Relaxed structures from a DFT study of an interstitial N2 molecule in amorphous In-Ga oxide (In:Ga = 1:1)

They can include metastable forms and reference structures, such as a clean host or a free molecule. Learned potentials proposed many of the starting structures, and made any amorphous part.

A periodic cell (Ga36In36N2O108), relaxed in r2SCAN:
182
Lattice="13.1634 0 0 0 13.1634 0 0 0 13.1634" pbc="T T T"
In 8.696 6.827 0.094
O 5.684 9.454 0.058
O 11.77 10.655 0.336
O 11.712 3.159 0.426
In 0.711 10.109 0.469
Ga 8.53 12.202 0.502
Ga 2.094 0.431 0.609
O 7.44 5.261 0.612
O 2.623 9.178 0.647
O 6.678 12.587 0.765
O 10.271 5.538 0.896
O 10.327 8.162 0.899
O 10.168 0.085 1.064
O 1.447 12.006 1.109
O 3.841 0.768 1.203
O 1.079 1.849 1.246
O 6.12 2.647 1.279
O 9.258 2.819 1.411
Ga 5.501 5.364 1.499
In 2.751 7.315 1.667
Ga 5.931 8.618 1.705
In 4.844 12.021 1.694
Ga 4.376 2.435 1.803
O 3.89 4.245 1.843
O 4.838 7.128 1.764
O 7.593 7.763 1.898
O 9.078 11.115 1.888
Ga 10.754 3.833 1.975
Ga 11.091 6.772 2.15
In 11.224 11.56 2.24
Ga 9.716 1.089 2.548
In 9.062 9.217 2.505
O 1.745 5.746 2.605
O 0.309 10.166 2.623
O 5.534 10.172 2.623
In 7.597 3.314 2.749
O 7.951 1.194 2.911
O 11.792 5.124 2.868
O 12.749 12.749 2.928
O 6.538 5.187 3.05
Ga 1.227 11.835 3.017
In 0.104 1.6 3.086
O 11.141 2.258 3.117
O 3.171 11.534 3.091
Ga 2.627 4.169 3.221
O 12.597 7.494 3.263
Ga 7.998 6.316 3.442
O 9.733 7.354 3.4
O 2.468 8.371 3.532
O 3.843 2.308 3.56
Ga 0.212 5.714 3.583
O 0.945 3.481 3.732
O 9.121 4.742 3.709
O 10.666 10.087 3.829
O 5.494 12.664 3.845
Ga 0.666 8.902 3.922
O 10.205 12.953 3.932
O 7.691 9.581 4.132
Ga 3.254 9.986 4.077
O 1.695 0.26 4.24
Ga 6.272 10.861 4.275
In 3.724 0.367 4.593
O 6.568 2.802 4.602
In 7.142 0.691 4.72
O 3.535 4.633 4.753
Ga 4.832 3.328 5.041
In 10.982 8.284 4.968
O 1.615 10.378 4.96
O 7.505 7.06 5.133
In 10.803 1.438 5.186
O 12.799 1.527 5.234
O 4.745 9.997 5.18
In 9.563 11.392 5.205
O 7.535 11.855 5.31
Ga 9.919 4.943 5.425
O 0.74 5.593 5.39
O 8.898 1.792 5.698
O 12.954 8.572 5.684
Ga 8.005 8.75 5.729
In 0.289 3.487 5.813
O 11.151 3.601 5.942
O 10.99 6.412 5.909
Ga 1.044 0.426 6.039
O 4.452 1.785 6.003
O 4.751 6.936 6.181
In 2.926 5.829 6.299
O 9.631 9.416 6.292
Ga 6.703 5.999 6.441
O 5.66 4.424 6.509
O 8.393 4.943 6.487
Ga 4.951 8.688 6.48
O 13.048 12.296 6.59
In 7.401 3.138 6.748
In 0.455 10.305 6.721
O 6.961 0.997 6.842
O 2.848 12.863 6.765
O 1.45 2.082 6.894
O 10.117 12.791 6.877
In 12.845 6.583 7.004
O 6.721 9.104 6.975
Ga 8.858 0.876 7.484
O 1.7 6.953 7.599
In 3.35 1.732 7.708
O 3.1 4.299 7.81
O 13.054 4.415 7.798
O 4.095 9.348 7.955
O 5.551 11.612 8.032
In 11.159 3.453 8.101
In 3.354 11.323 8.109
O 9.216 2.611 8.188
O 11.99 10.312 8.218
In 11.79 12.549 8.243
Ga 6.247 0.107 8.258
O 6.556 6.364 8.271
Ga 6.675 10.219 8.471
O 1.531 10.297 8.488
In 4.992 4.968 8.616
O 11.745 1.527 8.675
O 12.248 7.485 8.797
O 6.736 3.467 8.855
O 5.015 1.23 8.954
O 9.41 7.825 9.031
In 10.145 9.783 8.991
O 7.899 0.385 9.064
In 1.337 3.67 9.136
O 8.286 10.638 9.156
O 10.394 4.979 9.315
Ga 2.106 6.736 9.369
O 3.956 6.818 9.444
O 2.417 1.957 9.556
Ga 10.79 6.749 9.625
Ga 4.4 8.583 9.611
O 0.195 12.895 9.732
O 6.251 8.931 9.805
In 0.111 9.346 9.787
In 8.616 3.728 9.895
In 7.616 7.199 9.859
O 10.523 11.93 9.895
O 3.276 12.251 10.008
Ga 5.726 2.479 10.13
Ga 12.54 1.301 10.344
O 4.521 3.869 10.356
O 1.851 5.23 10.386
O 1.241 7.805 10.598
In 8.526 12.343 10.562
Ga 1.574 12.213 10.726
O 0.034 2.931 10.78
O 7.835 5.394 10.938
O 11.37 9.481 10.911
O 3.722 9.646 10.873
O 6.333 11.715 10.86
Ga 3.075 1.749 11.233
Ga 4.669 12.329 11.263
O 9.958 3.279 11.426
O 6.993 2.806 11.508
O 10.79 6.831 11.525
O 0.616 10.813 11.465
O 4.846 1.083 11.559
N 5.523 6.964 11.573
In 7.063 9.903 11.72
In 11.652 11.611 11.658
O 11.684 0.567 11.809
O 8.041 8.08 11.773
O 1.923 0.45 11.929
In 3.368 4.871 11.858
Ga 6.814 4.522 12.225
In 11.126 4.816 12.163
Ga 0.857 6.803 12.153
N 4.758 7.478 12.166
O 8.79 11.024 12.208
O 8.476 0.547 12.269
O 2.613 3.043 12.447
O 13.118 5.238 12.514
Ga 11.331 8.482 12.495
Ga 3.886 9.789 12.658
In 10.218 1.731 12.796
In 0.545 3.206 12.861
O 5.146 4.859 12.871
O 2.461 6.402 12.946
O 4.026 11.637 12.862
In 6.593 1.27 12.968
O 13.069 8.143 13.057

A periodic cell (Ga36In36N2O108), relaxed in HSE06:
182
Lattice="13.1634 0 0 0 13.1634 0 0 0 13.1634" pbc="T T T"
O 5.669 9.423 0.03
In 8.66 6.868 0.125
O 11.689 3.172 0.412
O 11.812 10.744 0.371
In 0.699 10.108 0.487
Ga 8.505 12.216 0.507
Ga 2.08 0.448 0.605
O 7.402 5.308 0.561
O 2.601 9.163 0.617
O 6.666 12.632 0.785
O 10.242 5.563 0.892
O 10.336 8.168 0.876
O 10.137 0.115 1.06
O 1.481 12.003 1.096
O 3.819 0.783 1.222
O 1.039 1.849 1.219
O 6.128 2.639 1.301
O 9.253 2.84 1.431
Ga 5.509 5.372 1.49
In 2.758 7.319 1.664
Ga 5.928 8.632 1.693
In 4.83 12.044 1.695
Ga 4.392 2.433 1.84
O 4.842 7.134 1.765
O 3.906 4.239 1.883
O 7.599 7.799 1.881
O 9.086 11.128 1.876
Ga 10.752 3.848 1.97
Ga 11.084 6.792 2.139
In 11.213 11.604 2.243
Ga 9.717 1.113 2.545
In 9.058 9.244 2.509
O 1.753 5.766 2.631
O 0.346 10.181 2.647
O 5.548 10.206 2.58
In 7.594 3.313 2.778
O 11.813 5.147 2.817
O 12.769 12.772 2.893
O 7.969 1.222 2.957
O 6.578 5.194 3.021
Ga 1.242 11.852 2.986
In 0.11 1.61 3.082
O 11.153 2.277 3.108
O 3.17 11.527 3.104
Ga 2.63 4.197 3.241
O 12.591 7.514 3.264
O 9.73 7.375 3.382
Ga 8.02 6.317 3.46
O 2.468 8.38 3.513
O 3.871 2.291 3.591
Ga 0.204 5.75 3.581
O 0.972 3.457 3.737
O 9.138 4.755 3.729
O 10.663 10.109 3.811
Ga 0.678 8.914 3.942
O 5.483 12.669 3.863
O 10.232 12.976 3.931
O 7.646 9.546 4.099
Ga 3.246 9.984 4.091
Ga 6.271 10.861 4.244
O 1.701 0.235 4.259
In 3.723 0.37 4.603
O 6.566 2.799 4.631
In 7.139 0.684 4.732
O 3.525 4.615 4.788
In 10.979 8.298 4.955
O 1.644 10.32 5.026
Ga 4.823 3.308 5.078
O 7.525 7.047 5.148
O 4.764 9.973 5.148
In 10.804 1.485 5.16
O 12.796 1.528 5.233
In 9.591 11.412 5.206
O 7.564 11.846 5.246
Ga 9.923 4.951 5.446
O 0.718 5.58 5.381
O 8.913 1.772 5.721
O 12.931 8.586 5.682
Ga 7.995 8.759 5.704
In 0.319 3.475 5.811
O 11.157 3.608 5.947
O 10.992 6.425 5.895
Ga 1.028 0.409 6.038
O 4.439 1.764 6.032
O 4.753 6.944 6.178
O 9.623 9.419 6.226
In 2.943 5.842 6.314
O 5.666 4.422 6.523
O 8.39 4.923 6.491
Ga 6.716 5.987 6.451
Ga 4.964 8.694 6.472
O 13.051 12.278 6.617
In 0.448 10.289 6.745
O 6.973 0.98 6.847
In 7.403 3.122 6.758
O 2.845 12.831 6.795
O 1.47 2.057 6.877
O 10.11 12.751 6.902
In 12.843 6.573 6.988
O 6.729 9.114 6.968
Ga 8.873 0.862 7.49
O 1.688 6.944 7.587
In 3.338 1.639 7.724
O 3.099 4.351 7.826
O 13.065 4.378 7.79
O 4.105 9.351 7.945
O 5.563 11.604 8.044
In 11.168 3.427 8.093
In 3.355 11.3 8.126
O 9.223 2.593 8.2
Ga 6.26 0.097 8.268
O 6.557 6.365 8.27
O 11.983 10.299 8.254
In 11.778 12.526 8.257
Ga 6.693 10.215 8.472
O 1.528 10.277 8.497
In 4.994 4.977 8.616
O 11.729 1.503 8.674
O 6.745 3.453 8.849
O 12.255 7.458 8.778
O 5.029 1.218 8.965
O 9.425 7.832 9.044
O 7.917 0.349 9.058
In 1.361 3.682 9.13
In 10.159 9.785 9.085
O 8.295 10.618 9.184
O 10.382 4.963 9.262
Ga 2.105 6.732 9.357
O 3.949 6.833 9.423
O 2.445 1.981 9.553
Ga 10.796 6.721 9.584
Ga 4.408 8.586 9.602
O 0.185 12.889 9.743
In 7.629 7.202 9.845
O 6.257 8.924 9.795
In 0.119 9.343 9.802
In 8.621 3.737 9.878
O 10.527 11.914 9.94
O 3.272 12.238 10.012
Ga 5.722 2.492 10.121
Ga 12.529 1.297 10.337
O 4.543 3.898 10.359
O 1.863 5.231 10.384
O 1.22 7.784 10.587
In 8.52 12.336 10.578
Ga 1.57 12.21 10.727
O 0.052 2.913 10.758
O 7.794 5.386 10.885
O 11.384 9.477 10.939
O 3.726 9.633 10.87
O 6.324 11.705 10.863
Ga 3.07 1.745 11.237
Ga 4.669 12.333 11.267
O 9.941 3.304 11.429
O 6.969 2.814 11.512
O 10.806 6.802 11.482
O 0.613 10.813 11.465
O 4.835 1.082 11.566
N 5.516 6.957 11.553
In 7.049 9.892 11.712
In 11.68 11.628 11.682
O 11.666 0.584 11.803
O 8.044 8.077 11.759
O 1.93 0.443 11.926
In 3.354 4.859 11.865
N 4.746 7.441 12.15
Ga 6.782 4.544 12.189
In 11.101 4.826 12.19
Ga 0.856 6.793 12.152
O 8.739 11.031 12.223
O 8.461 0.557 12.265
O 2.585 3.043 12.431
O 13.102 5.229 12.489
Ga 11.329 8.403 12.457
Ga 3.876 9.793 12.653
In 10.198 1.744 12.784
In 0.519 3.204 12.834
O 5.121 4.843 12.877
O 4.045 11.632 12.867
In 6.585 1.293 12.965
O 2.443 6.38 12.963
O 13.062 8.138 13.048
